Relaxed point defects in Sc2Se2S (C2/m)

Each is one defect in a periodic cell, named by the atoms that it adds and removes. Nearby atoms may have rearranged, and its site needn't be the most stable one. Unless it was free, the lattice is the bulk crystal's, which may come from another functional.

One interstitial S atom (S11Sc20Se20, charge -2), loosely relaxed in r2SCAN:
51
Lattice="8.4559 0 -6.1765 0 -11.4581 0 -7.8549 -5.7291 -6.2158" pbc="T T T"
Sc 0.757 -9.605 -12.193
Se 1.681 -15.223 -10.905
S 1.457 -11.842 -10.926
Se 1.306 -7.204 -10.754
Sc -0.45 -11.565 -9.352
Sc 2.823 -5.626 -9.327
Se 0.931 -9.633 -7.863
Se -2.438 -15.325 -7.783
Se 0.826 -13.402 -7.79
Se -5.649 -13.279 -7.761
Se 4.08 -7.557 -7.833
Se 4.082 -3.816 -7.753
S -2.361 -11.491 -7.653
S 4.202 -11.511 -7.702
Se -2.479 -7.612 -7.736
S -5.599 -5.75 -7.647
S 0.875 -5.697 -7.615
Sc -1.209 -9.647 -6.35
Sc 1.959 -11.496 -6.27
Sc 5.137 -9.603 -6.263
Sc 1.94 -7.599 -6.252
Sc -4.618 -15.299 -6.241
Sc -1.335 -13.344 -6.24
Sc -1.351 -5.75 -6.189
Sc 5.218 -5.717 -6.25
Sc 1.928 -3.872 -6.165
Sc 5.229 -1.855 -6.213
Sc -4.664 -11.294 -5.978
Sc -4.677 -7.69 -6.012
S -0.196 -11.545 -4.846
S 6.152 -11.4 -4.803
S -3.612 -5.701 -4.751
S 2.978 -5.742 -4.797
Se -3.487 -13.34 -4.657
Se 2.985 -9.598 -4.676
Se 6.18 -7.66 -4.709
Se -0.168 -7.584 -4.679
Se 3.05 -1.896 -4.654
Se -2.954 -9.506 -4.591
Se -0.257 -3.859 -4.638
Se 6.283 -3.872 -4.616
S -5.658 -9.49 -4.549
Sc -2.184 -11.545 -3.163
Sc 1.009 -5.718 -3.073
Sc 4.226 -0.024 -3.108
Se -1.167 -9.547 -1.671
Se 2.189 -3.841 -1.628
Se -1.051 -1.906 -1.562
S -1.002 -5.67 -1.454
Sc 0.022 -11.355 -0.159
Sc -0.075 -7.649 -0.147

One interstitial S atom (S11Sc20Se20), loosely relaxed in r2SCAN:
51
Lattice="8.4559 0 -6.1765 0 -11.4581 0 -7.8549 -5.7291 -6.2158" pbc="T T T"
S 1.621 -11.461 -10.961
Se 1.7 -15.286 -10.899
Se 1.709 -7.636 -10.908
Sc -0.381 -11.462 -9.317
Sc -3.544 -5.725 -9.23
Sc 2.802 -5.731 -9.214
S 0.692 -6.801 -7.982
S 0.683 -4.654 -7.974
Se -5.677 -13.328 -7.793
Se -5.677 -9.592 -7.783
Se -2.479 -15.256 -7.739
Se 0.863 -13.256 -7.729
Se 0.859 -9.664 -7.723
Se -2.47 -7.656 -7.748
Se 4.131 -7.626 -7.724
S -5.582 -5.731 -7.651
Se 4.119 -3.838 -7.715
S -2.353 -11.461 -7.623
S 4.184 -11.462 -7.577
Sc -1.158 -5.728 -6.326
Sc -4.57 -15.359 -6.15
Sc -1.34 -13.303 -6.165
Sc -4.601 -11.46 -6.214
Sc -1.344 -9.614 -6.156
Sc 5.237 -9.6 -6.157
Sc -4.563 -7.559 -6.164
Sc 5.203 -5.731 -6.195
Sc 5.243 -1.862 -6.163
Sc 1.978 -11.458 -6.106
Sc 2.025 -7.737 -6.062
Sc 2.015 -3.722 -6.05
S 2.915 -5.729 -4.817
S -0.293 -11.458 -4.724
S 6.268 -11.459 -4.726
S -3.585 -5.73 -4.726
Se -3.509 -13.336 -4.626
Se -3.513 -9.583 -4.619
Se -0.242 -7.605 -4.626
Se 6.298 -7.608 -4.613
Se -0.249 -3.856 -4.616
Se 6.299 -3.85 -4.606
Se 3.067 -9.604 -4.545
Se 3.069 -1.857 -4.55
Sc -2.309 -11.46 -3.094
Sc 0.948 -5.729 -3.074
Se -1.095 -9.583 -1.575
Se -1.094 -1.881 -1.584
S -1.035 -5.731 -1.446
Sc 0.019 -7.594 -0.03
Sc 0.017 -3.866 -0.019
Sc 0.058 -0.003 -0.05
